Relaxed structures from a DFT study of interstitial H near the interface of amorphous Al2O3 on amorphous InGaZnO4

They can include metastable forms and reference structures, such as a clean host or a free molecule. Learned potentials proposed many of the starting structures, and made any amorphous part.

A periodic cell (Al52Ga20HIn20O158Zn20, charge +1), relaxed in r2SCAN:
271
Lattice="11 0 0 0 11 0 0 0 25.6374" pbc="T T T"
O 7.588 9.473 0.229
O 0.261 9.925 0.237
Ga 8.334 3.716 0.31
In 2.557 3.917 0.483
Zn 6.888 0.228 0.623
Zn 3.591 0.499 0.687
O 5.815 7.285 0.761
Ga 5.681 5.113 1.112
O 8.979 5.297 1.088
In 10.938 6.116 1.134
In 3.449 7.493 1.101
O 1.333 7.725 1.125
In 9.419 9.072 1.101
O 5.824 3.159 1.181
O 3.86 5.416 1.223
O 3.091 2.186 1.621
O 9.089 2.627 1.614
O 3.344 9.73 1.571
Zn 10.991 2.865 1.67
H 5.924 7.57 1.682
O 0.424 0.942 1.761
Zn 1.467 9.702 1.83
O 5.667 0.254 2.185
O 0.95 4.455 2.157
O 9.685 7.483 2.549
Ga 5.805 2.025 2.581
O 8.856 10.513 2.583
O 6.414 5.532 2.834
Zn 8.479 5.754 2.963
O 4.454 7.675 3.039
Ga 10.429 0.275 3.158
Ga 2.881 1.99 3.421
In 4.372 9.873 3.437
Zn 8.854 2.794 3.531
O 0.462 9.69 3.513
O 1.191 6.705 3.669
O 7.18 1.932 3.798
O 4.635 2.64 3.896
Ga 1.393 4.85 3.944
Zn 5.08 4.653 4.034
Ga 10.829 7.918 3.953
O 2.954 0.307 4.092
O 9.335 4.488 4.249
O 1.666 2.97 4.335
Zn 3.012 7.079 4.283
In 7.583 10.888 4.34
In 6.109 7.333 4.423
O 6.16 9.397 4.377
O 10.096 1.43 4.536
O 3.27 5.143 4.532
Zn 1.7 10.116 5.019
O 7.987 6.861 5.072
O 3.107 8.8 5.109
Ga 5.724 2.344 5.534
O 6.243 4.138 5.539
Zn 0.111 2.865 5.619
O 10.732 8.041 5.746
O 8.899 10.087 5.748
O 0.86 4.851 5.836
O 6.656 0.872 6.038
In 8.333 4.933 5.998
O 5.07 6.761 6.151
In 2.789 3.975 6.33
O 4.125 2.257 6.558
Zn 0.355 6.467 6.727
In 8.787 8.195 6.708
O 0.966 10.677 6.732
In 9.909 0.49 6.877
In 3.933 8.26 6.982
Zn 2.745 0.858 7.098
O 1.475 2.482 7.147
O 9.704 2.616 7.068
Zn 5.661 5.34 7.417
O 9.485 6.207 7.4
O 4.201 10.347 7.359
O 1.84 7.594 7.591
O 7.435 4.439 7.828
O 7.032 8.753 7.801
In 6.41 10.793 7.776
Ga 0.886 9.19 7.862
O 3.979 4.461 7.98
O 8.424 0.389 8.413
Ga 4.365 2.686 8.527
O 10.17 8.883 8.463
O 6.034 1.879 8.637
In 8.048 2.556 8.551
In 0.243 3.065 8.763
Zn 8.566 5.52 9.043
O 3.306 1.143 9.094
O 4.216 8.281 9.101
O 10.91 1.023 9.272
O 5.916 6.069 9.299
O 1.958 9.708 9.344
Ga 3.876 10.175 9.265
Zn 2.259 7.546 9.59
O 9.464 3.827 9.656
In 6.324 8.113 9.668
O 5.673 10.396 9.898
Zn 1.599 0.512 9.99
O 1.662 3.901 10.006
Ga 9.994 7.932 10.076
O 8.323 7.079 10.216
In 9.365 0.205 10.414
O 4.508 3.389 10.374
Ga 4.694 5.254 10.376
O 0.479 6.925 10.38
Zn 5.996 1.365 10.56
O 7.925 1.733 10.66
O 3.186 6.358 10.788
Ga 2.846 2.995 11.178
O 9.748 9.361 11.268
O 2.111 1.38 11.599
In 1.195 5.329 11.611
In 9.149 3.036 11.713
O 3.414 9.343 11.784
O 5.415 5.9 12.044
Zn 7.502 6.365 11.979
Ga 4.224 7.487 11.973
O 5.921 8.436 11.978
O 5.173 1.219 12.264
O 10.975 3.649 12.296
Zn 5.054 10.308 12.31
O 10.078 1 12.413
O 8.116 4.651 12.455
O 2.802 4.177 12.565
Ga 0.866 1.249 12.917
Ga 9.805 8.945 13.077
O 8.312 7.782 13.243
Ga 2.292 9.126 13.267
Zn 4.337 4.848 13.436
O 0.544 8.287 13.391
O 3.235 7.368 13.492
O 0.549 5.622 13.631
Ga 5.955 2.012 13.681
O 7.824 2.198 13.738
Ga 6.693 8.455 13.795
O 1.499 10.759 13.819
O 5.877 3.815 14.016
Al 0.041 4 14.093
Al 7.724 4.096 14.081
O 6.269 10.214 14.058
O 0.737 2.354 14.349
O 9.514 10.007 14.549
Al 0.637 7.003 14.628
In 9.327 1.118 14.783
O 9.399 3.828 14.866
O 7.438 5.613 15.055
O 3.088 9.262 15.074
O 5.715 7.631 15.23
O 4.109 5.71 15.32
Al 3.621 7.533 15.306
O 5.336 1.465 15.377
O 10.197 7.282 15.594
Al 1.905 10.47 15.562
O 1.959 6.789 15.729
Al 6.194 10.944 15.668
O 3.045 3.392 15.761
Al 5.8 5.736 15.837
O 0.667 4.259 15.984
Al 2.441 5.053 16.045
Al 8.641 6.525 16.034
Al 9.815 9.025 16.035
Al 1.37 2.511 16.06
O 7.839 0.336 16.217
O 2.22 0.999 16.28
O 8.168 8.286 16.328
O 0.457 9.706 16.341
Al 4.584 2.784 16.378
O 10.492 1.892 16.528
Al 9.77 3.593 16.683
O 5.714 4.139 16.773
O 5.525 9.774 16.794
Al 6.504 8.245 16.935
O 8.044 2.853 17.248
O 8.919 5.186 17.198
O 3.941 7.686 17.273
O 6.633 6.419 17.381
Al 7.249 4.375 17.625
O 2.727 10.198 17.72
Al 7.888 1.187 17.769
O 2.499 5.217 17.82
Al 4.175 9.331 17.836
O 4.273 1.968 17.9
O 1.527 2.603 18.031
Al 2.622 1.073 18.119
Al 0.983 9.615 18.051
Al 2.711 6.887 18.305
O 10.317 3.552 18.492
O 1.363 7.976 18.538
O 10.178 9.126 18.532
O 6.465 0.575 18.631
Al 10.867 1.813 18.62
Al 1.16 4.317 18.655
O 6.734 8.531 18.714
O 0.848 0.227 18.821
O 9.298 0.853 18.769
O 0.132 5.772 18.914
Al 9.455 5.083 19.204
Al 7.202 6.822 19.155
O 7.454 4.785 19.338
O 8.942 6.869 19.322
Al 10.694 7.474 19.262
Al 5.098 1.565 19.446
O 4.543 9.379 19.631
Al 9.477 10.329 19.639
Al 6.37 10.013 19.771
O 3.32 0.941 19.873
O 3.452 6.755 19.916
O 1.909 4.245 20.342
O 0.446 1.942 20.431
O 5.956 2.858 20.444
O 5.951 6.434 20.372
O 7.984 10.195 20.486
Al 0.967 0.221 20.705
Al 4.829 7.803 20.724
Al 6.154 4.67 20.796
O 5.559 0.402 20.863
O 9.753 4.737 20.934
O 2.076 9.777 20.857
Al 3.747 10.533 20.913
O 0.093 7.514 20.997
Al 2.946 5.508 21.055
O 10.437 10.392 21.076
Al 1.303 3.007 21.473
O 6.175 8.825 21.474
O 4.385 4.659 21.701
Al 6.594 1.703 21.787
Al 0.041 5.806 21.79
Al 1.653 8.187 21.768
O 3.608 8.174 22.026
O 1.798 6.288 22.142
Al 7.596 9.642 22.109
O 8.259 2.37 22.23
O 7.18 4.877 22.326
Al 8.878 4.21 22.388
O 0.998 0.495 22.525
O 2.696 2.473 22.509
O 0.415 3.971 22.623
O 3.853 10.935 22.728
Al 4.14 3.394 22.92
Al 10.603 10.267 22.862
O 7.005 0.135 22.987
O 9.049 9.094 22.979
O 5.609 2.419 23.108
O 9.79 5.95 23.086
Al 2.466 0.862 23.311
O 0.752 8.874 23.272
Al 9.301 7.483 23.745
Al 4.13 7.941 23.663
Al 5.349 10.859 23.678
Al 8.685 1.712 23.843
Al 6.601 5.754 23.755
O 5.091 6.535 23.885
O 9.994 0.542 24.174
O 9.31 3.539 24.202
O 7.615 7.161 24.198
O 5.353 9.17 24.244
Al 0.101 3.926 24.32
O 4.075 3.493 24.689
O 2.805 8.069 24.781
O 2.155 0.531 24.975
Al 5.706 2.618 25.003
Al 1.013 8.417 25.011
O 6.704 4.607 25.145
Al 6.586 8.261 25.106
O 5.179 0.819 25.164
O 7.496 1.951 25.167
O 1.006 5.144 25.192
O 10.255 7.675 25.229
O 0.583 2.577 25.355
Al 0.444 0.747 25.507

A periodic cell (Al52Ga20HIn20O158Zn20, charge +1), relaxed in r2SCAN:
271
Lattice="11 0 0 0 11 0 0 0 25.6374" pbc="T T T"
Ga 8.292 3.753 0.274
O 7.56 9.443 0.283
O 0.294 9.909 0.265
In 2.535 3.894 0.463
Zn 6.869 0.222 0.59
O 5.675 7.12 0.61
Zn 3.627 0.476 0.693
Ga 5.583 5.175 0.842
O 8.942 5.347 1.047
O 5.868 3.215 1.123
In 10.943 6.127 1.123
In 3.581 7.505 1.075
O 1.398 7.692 1.121
In 9.419 9.095 1.105
O 3.789 5.375 1.294
O 3.112 2.183 1.608
O 9.056 2.669 1.572
Zn 10.958 2.881 1.639
O 3.382 9.672 1.599
O 0.426 0.975 1.738
Zn 1.495 9.608 1.842
O 5.588 0.325 2.107
O 0.887 4.467 2.188
Ga 5.765 2.087 2.529
H 5.904 6.491 2.627
O 9.716 7.509 2.559
O 8.864 10.514 2.629
O 6.327 5.595 2.696
Zn 8.472 5.87 2.898
Ga 10.45 0.301 3.123
O 4.661 7.68 3.2
Ga 2.884 2.009 3.406
In 4.436 9.936 3.417
Zn 8.815 2.882 3.47
O 0.484 9.716 3.521
O 1.219 6.735 3.706
O 7.122 2.007 3.787
O 4.622 2.705 3.873
Zn 5.02 4.734 3.997
Ga 1.37 4.865 3.956
Ga 10.857 7.945 3.969
O 2.974 0.324 4.077
O 9.208 4.594 4.198
O 1.671 2.967 4.346
Zn 3.06 7.109 4.261
O 10.015 1.508 4.427
In 7.751 0.079 4.471
O 3.233 5.169 4.561
O 6.147 9.744 4.585
In 6.105 7.719 4.819
Zn 1.734 10.141 5.012
O 7.965 6.991 5.083
O 3.132 8.814 5.136
Ga 5.763 2.422 5.497
O 6.203 4.246 5.485
Zn 0.095 2.767 5.615
O 0.801 4.803 5.831
O 10.757 8.045 5.768
O 8.988 10.159 5.863
In 8.253 5.026 5.96
O 6.853 1.116 6.18
In 2.771 3.933 6.304
O 5.014 6.789 6.282
O 4.164 2.246 6.538
Zn 0.33 6.425 6.709
In 8.835 8.24 6.754
O 1.025 10.649 6.757
Zn 2.783 0.845 7.098
O 1.481 2.442 7.148
O 9.737 2.542 7.116
In 3.822 8.263 7.058
In 9.986 0.424 7.161
O 9.451 6.226 7.391
O 4.22 10.348 7.39
Zn 5.623 5.322 7.458
O 1.81 7.537 7.632
O 6.995 8.76 7.736
O 7.414 4.432 7.792
In 6.393 10.823 7.753
Ga 0.899 9.149 7.856
O 3.939 4.44 7.967
O 8.372 0.345 8.536
In 8.016 2.541 8.516
Ga 4.351 2.686 8.534
O 10.176 8.913 8.477
O 6.008 1.88 8.687
In 0.233 3.07 8.756
Zn 8.535 5.519 9.031
O 3.296 1.136 9.109
O 4.197 8.288 9.152
O 10.876 0.992 9.268
O 5.908 6.062 9.325
O 1.955 9.691 9.347
Ga 3.887 10.186 9.31
O 9.439 3.835 9.63
In 6.315 8.127 9.642
Zn 2.232 7.572 9.657
O 5.689 10.386 9.908
Zn 1.579 0.494 9.982
O 1.637 3.9 10.006
Ga 9.976 7.952 10.098
O 8.303 7.103 10.192
O 4.48 3.397 10.378
Ga 4.681 5.254 10.409
O 0.453 6.938 10.402
In 9.321 0.235 10.509
Zn 5.991 1.371 10.589
O 7.905 1.784 10.69
O 3.169 6.356 10.812
Ga 2.821 2.989 11.177
O 9.747 9.372 11.294
O 2.072 1.376 11.584
In 1.192 5.337 11.623
In 9.137 3.093 11.698
O 3.411 9.349 11.792
Zn 7.471 6.39 11.977
Ga 4.225 7.492 11.987
O 5.922 8.429 11.99
O 5.399 5.9 12.064
O 5.15 1.217 12.279
O 10.96 3.675 12.29
Zn 5.057 10.303 12.334
O 10.069 1.02 12.445
O 8.095 4.682 12.458
O 2.791 4.17 12.563
Ga 0.867 1.239 12.94
Ga 9.806 8.934 13.102
O 8.309 7.782 13.244
Ga 2.292 9.126 13.281
O 0.545 8.284 13.402
Zn 4.314 4.842 13.454
O 3.228 7.37 13.5
O 0.562 5.625 13.645
Ga 5.941 2.017 13.691
O 7.806 2.205 13.742
Ga 6.694 8.454 13.81
O 1.5 10.756 13.837
O 5.866 3.821 14.016
Al 0.042 4.005 14.094
Al 7.716 4.101 14.079
O 6.268 10.215 14.062
O 0.781 2.384 14.334
Al 0.635 7.004 14.645
O 9.512 10.006 14.561
In 9.301 1.118 14.786
O 9.398 3.825 14.852
O 7.433 5.613 15.053
O 3.094 9.261 15.078
O 5.708 7.628 15.229
O 4.104 5.708 15.324
Al 3.621 7.532 15.315
O 5.327 1.463 15.384
O 10.19 7.283 15.6
Al 1.913 10.463 15.586
O 1.959 6.79 15.743
Al 6.184 10.943 15.676
O 3.045 3.395 15.767
Al 5.797 5.731 15.838
O 0.661 4.258 15.995
Al 8.631 6.525 16.04
Al 1.371 2.51 16.058
Al 2.437 5.053 16.053
Al 9.81 9.027 16.051
O 7.832 0.326 16.219
O 2.226 1.002 16.282
O 8.159 8.289 16.32
O 0.457 9.7 16.347
Al 4.577 2.78 16.39
O 10.492 1.886 16.5
Al 9.775 3.586 16.673
O 5.713 4.133 16.773
O 5.515 9.767 16.791
Al 6.499 8.243 16.936
O 8.045 2.836 17.231
O 8.918 5.175 17.185
O 3.942 7.679 17.274
O 6.639 6.417 17.37
Al 7.256 4.358 17.612
O 2.721 10.189 17.706
Al 7.884 1.176 17.772
O 2.501 5.209 17.826
Al 4.171 9.324 17.838
O 4.27 1.96 17.908
O 1.52 2.597 18.031
Al 2.618 1.068 18.125
Al 0.979 9.609 18.059
Al 2.708 6.881 18.305
O 10.309 3.539 18.486
O 1.359 7.969 18.535
O 10.172 9.12 18.531
O 6.464 0.551 18.625
Al 10.866 1.807 18.631
Al 1.15 4.313 18.647
O 6.74 8.524 18.709
O 0.847 0.225 18.82
O 9.299 0.844 18.767
O 0.121 5.767 18.882
Al 7.201 6.813 19.147
Al 9.453 5.075 19.198
O 7.463 4.769 19.319
O 8.94 6.861 19.318
Al 10.692 7.463 19.259
Al 5.101 1.538 19.447
O 4.541 9.359 19.623
Al 9.473 10.321 19.645
Al 6.37 9.992 19.777
O 3.319 0.918 19.874
O 3.443 6.75 19.916
O 1.882 4.241 20.336
O 5.941 6.409 20.34
O 0.441 1.933 20.438
O 5.993 2.818 20.418
O 7.984 10.181 20.493
Al 0.965 0.215 20.71
Al 4.829 7.778 20.723
Al 6.153 4.636 20.754
O 2.057 9.768 20.836
O 5.557 0.374 20.859
O 9.772 4.73 20.924
Al 3.738 10.496 20.914
Al 2.945 5.488 21.037
O 0.102 7.498 20.991
O 10.434 10.387 21.081
Al 1.304 3 21.474
O 6.184 8.794 21.46
O 4.377 4.588 21.608
Al 6.6 1.671 21.783
Al 0.047 5.8 21.798
Al 1.66 8.181 21.762
O 3.601 8.22 22.001
O 1.814 6.278 22.141
Al 7.597 9.611 22.116
O 8.274 2.334 22.229
O 7.209 4.859 22.251
Al 8.885 4.177 22.36
O 1.005 0.482 22.533
O 2.694 2.468 22.518
O 0.414 3.966 22.621
O 3.852 10.915 22.722
Al 4.145 3.398 22.899
Al 10.611 10.248 22.866
O 6.99 0.099 22.981
O 9.059 9.081 22.986
O 5.615 2.429 23.079
O 9.795 5.947 23.093
Al 2.479 0.851 23.314
O 0.765 8.863 23.275
Al 6.6 5.766 23.641
O 5.03 6.414 23.597
Al 4.142 7.883 23.623
Al 5.344 10.786 23.669
Al 8.708 1.701 23.85
Al 9.287 7.47 23.764
O 10.011 0.523 24.192
O 9.311 3.526 24.194
O 7.583 7.161 24.18
O 5.364 9.1 24.244
Al 0.092 3.923 24.314
O 4.088 3.515 24.677
O 2.83 8.03 24.756
O 2.182 0.515 24.984
Al 5.723 2.605 24.95
O 6.701 4.574 25.002
Al 1.05 8.394 25.008
O 5.174 0.803 25.117
O 7.495 1.921 25.146
O 0.991 5.136 25.195
O 10.26 7.681 25.241
Al 6.558 8.196 25.201
O 0.608 2.574 25.339
Al 0.471 0.735 25.51

A periodic cell (Al52Ga20HIn20O158Zn20, charge -1), relaxed in r2SCAN:
271
Lattice="11 0 0 0 11 0 0 0 25.6374" pbc="T T T"
Ga 8.277 3.725 0.3
O 0.195 9.892 0.252
In 2.568 3.944 0.52
O 5.545 7.173 0.498
Zn 6.929 0.35 0.661
Zn 3.526 0.526 0.667
Ga 5.672 5.337 1.054
O 9.007 5.253 1.075
In 10.95 6.128 1.142
In 3.519 7.508 1.088
O 1.377 7.712 1.14
In 9.181 8.926 1.086
O 5.853 3.239 1.167
H 7.748 7.732 1.225
O 3.822 5.364 1.39
O 3.084 2.19 1.645
O 9.05 2.601 1.602
Zn 10.957 2.88 1.649
O 3.297 9.819 1.613
O 0.394 0.951 1.758
Zn 1.403 9.642 1.817
O 0.92 4.462 2.196
O 5.813 0.29 2.333
O 8.776 10.514 2.518
Ga 5.787 2.118 2.56
O 9.786 7.411 2.622
O 6.413 5.59 2.835
Zn 8.475 5.832 2.904
Ga 10.349 0.251 3.083
O 4.346 7.715 3.076
Ga 2.849 2.019 3.441
Zn 8.848 2.867 3.498
O 0.425 9.719 3.533
In 4.278 9.886 3.476
O 7.145 2.086 3.824
O 1.191 6.723 3.78
O 4.6 2.689 3.888
Zn 5.024 4.698 3.936
Ga 1.387 4.876 3.97
Ga 10.842 7.947 4.016
In 7.392 10.92 4.148
O 2.946 0.376 4.202
O 9.335 4.541 4.25
Zn 2.999 7.099 4.337
In 6.08 7.351 4.274
O 1.642 3.002 4.366
O 10.093 1.442 4.481
O 6.021 9.414 4.489
O 3.253 5.152 4.586
Zn 1.631 10.194 5.037
O 7.933 6.914 5.057
O 2.996 8.845 5.147
Ga 5.74 2.427 5.487
O 6.184 4.241 5.521
O 8.761 10.053 5.526
Zn 0.124 2.952 5.644
O 10.698 8.126 5.819
O 0.864 4.891 5.905
O 6.639 0.921 5.971
In 8.283 4.995 5.957
O 5.062 6.833 6.103
In 2.81 4.028 6.383
In 9.786 0.542 6.49
O 4.173 2.324 6.593
In 8.694 8.233 6.622
O 0.845 10.746 6.735
Zn 0.312 6.511 6.753
In 3.911 8.304 6.949
O 9.745 2.624 7.034
Zn 2.761 0.923 7.086
O 1.512 2.509 7.173
Zn 5.653 5.391 7.345
O 4.176 10.404 7.324
O 9.426 6.286 7.404
O 1.771 7.663 7.622
In 6.374 10.823 7.677
O 7.434 4.425 7.791
O 7.051 8.812 7.822
Ga 0.818 9.268 7.869
O 4.01 4.508 8.039
O 8.453 0.415 8.163
In 8.093 2.551 8.51
Ga 4.421 2.708 8.555
O 10.126 9.034 8.622
O 6.085 1.876 8.663
In 0.253 3.041 8.785
Zn 8.539 5.508 9.027
O 3.332 1.168 9.12
O 4.205 8.327 9.062
O 5.933 6.111 9.248
Ga 3.882 10.223 9.227
O 1.956 9.758 9.331
O 10.949 1.122 9.558
O 9.447 3.804 9.646
Zn 2.257 7.604 9.584
In 6.313 8.142 9.667
O 5.699 10.392 9.835
O 1.693 3.893 10.005
In 9.363 10.93 10.012
Zn 1.65 0.509 10.105
Ga 9.991 7.894 10.134
O 8.323 7.058 10.233
Ga 4.692 5.28 10.305
O 4.541 3.414 10.383
O 0.492 6.918 10.384
Zn 6.115 1.271 10.565
O 8.066 1.509 10.596
O 3.205 6.399 10.754
Ga 2.882 2.999 11.187
O 9.759 9.359 11.305
In 1.206 5.316 11.598
O 2.185 1.39 11.695
In 9.207 2.846 11.717
O 3.395 9.353 11.811
O 5.444 5.917 11.994
Zn 7.533 6.271 11.969
Ga 4.232 7.497 11.96
O 5.907 8.473 11.959
O 5.216 1.216 12.24
O 10.972 3.663 12.265
O 8.128 4.526 12.389
Zn 5.02 10.317 12.364
O 2.84 4.227 12.533
O 10.122 1.05 12.753
Ga 0.944 1.259 13.034
Ga 9.805 8.938 13.109
O 8.312 7.745 13.216
Ga 2.303 9.116 13.312
Zn 4.361 4.893 13.416
O 0.557 8.278 13.412
O 3.274 7.35 13.497
O 0.583 5.615 13.634
Ga 5.931 2.029 13.688
O 7.785 2.173 13.762
Ga 6.7 8.433 13.768
O 1.548 10.748 13.904
O 5.877 3.836 14.007
Al 7.758 4.052 14.047
Al 0.075 3.991 14.059
O 6.259 10.188 14.059
O 1.001 2.504 14.336
Al 0.656 6.984 14.644
O 9.498 9.929 14.605
In 9.315 1.063 14.779
O 9.444 3.796 14.833
O 7.474 5.58 15.022
O 3.135 9.233 15.093
O 5.744 7.606 15.215
O 4.138 5.696 15.337
Al 3.661 7.509 15.319
O 5.32 1.446 15.376
O 10.218 7.237 15.614
Al 1.969 10.438 15.647
O 1.989 6.779 15.731
Al 6.188 10.924 15.666
O 3.082 3.406 15.835
Al 5.838 5.687 15.82
Al 8.65 6.489 16.04
Al 1.418 2.522 16.083
O 0.676 4.27 16.071
Al 2.463 5.055 16.085
Al 9.844 8.976 16.082
O 7.83 0.305 16.216
O 2.259 0.999 16.311
Al 4.601 2.756 16.417
O 8.193 8.243 16.351
O 0.489 9.665 16.367
O 10.539 1.872 16.464
Al 9.822 3.572 16.659
O 5.754 4.097 16.77
O 5.533 9.745 16.789
Al 6.522 8.218 16.933
O 8.076 2.799 17.233
O 8.926 5.139 17.181
O 3.969 7.66 17.296
O 6.653 6.391 17.358
Al 7.286 4.314 17.624
O 2.744 10.159 17.694
Al 7.895 1.144 17.774
O 4.296 1.934 17.933
O 2.527 5.219 17.86
Al 4.204 9.305 17.862
O 1.543 2.589 18.056
Al 0.999 9.586 18.082
Al 2.635 1.052 18.152
Al 2.745 6.881 18.35
O 10.315 3.513 18.489
O 10.185 9.098 18.538
O 6.482 0.527 18.641
Al 10.885 1.792 18.637
Al 1.153 4.312 18.641
O 1.376 7.947 18.553
O 9.324 0.808 18.747
O 6.756 8.505 18.708
O 0.88 0.216 18.814
O 0.111 5.752 18.865
Al 7.202 6.789 19.147
Al 9.457 5.048 19.215
O 7.472 4.743 19.328
O 8.942 6.837 19.327
Al 10.698 7.439 19.27
Al 5.115 1.507 19.476
O 4.556 9.336 19.641
Al 9.47 10.297 19.654
Al 6.379 9.961 19.808
O 3.328 0.882 19.895
O 3.447 6.755 19.972
O 5.94 6.389 20.335
O 0.446 1.925 20.436
O 5.991 2.801 20.439
O 1.853 4.258 20.35
O 7.99 10.181 20.521
Al 0.984 0.208 20.709
Al 6.141 4.624 20.792
Al 4.844 7.756 20.793
O 2.059 9.757 20.831
O 5.557 0.351 20.873
O 9.78 4.704 20.938
O 0.118 7.474 20.994
Al 3.755 10.458 20.969
Al 2.937 5.48 21.07
O 10.452 10.379 21.067
Al 1.287 3.001 21.484
O 6.208 8.781 21.462
O 4.358 4.547 21.589
Al 6.579 1.667 21.824
Al 0.056 5.787 21.824
Al 1.668 8.187 21.788
O 3.613 8.3 22.032
O 8.25 2.357 22.23
O 1.826 6.291 22.174
Al 7.586 9.626 22.162
O 7.178 4.878 22.296
Al 8.859 4.219 22.392
O 1.01 0.481 22.514
O 2.682 2.465 22.511
O 0.442 3.986 22.648
O 3.876 10.948 22.776
Al 4.125 3.395 22.914
Al 10.602 10.253 22.861
O 6.967 0.133 22.992
O 9.073 9.078 22.964
O 5.602 2.449 23.116
O 9.754 5.948 23.066
Al 2.466 0.856 23.32
O 0.763 8.883 23.269
O 4.988 6.422 23.436
Al 6.553 5.81 23.697
Al 4.157 7.911 23.669
Al 8.69 1.727 23.843
Al 9.259 7.468 23.76
Al 5.355 10.806 23.78
O 9.995 0.552 24.145
O 9.31 3.545 24.185
O 7.552 7.211 24.181
Al 0.095 3.907 24.342
O 5.365 9.112 24.29
O 4.039 3.517 24.683
O 2.795 8.038 24.759
O 2.108 0.514 24.971
Al 5.691 2.687 25.002
Al 1.003 8.408 25.015
O 7.482 2.013 25.144
O 6.663 4.647 25.086
O 5.157 0.86 25.215
O 1.006 5.118 25.216
O 10.278 7.623 25.206
Al 6.645 8.287 25.324
O 0.549 2.551 25.365
Al 0.394 0.71 25.515
O 7.601 9.765 25.565
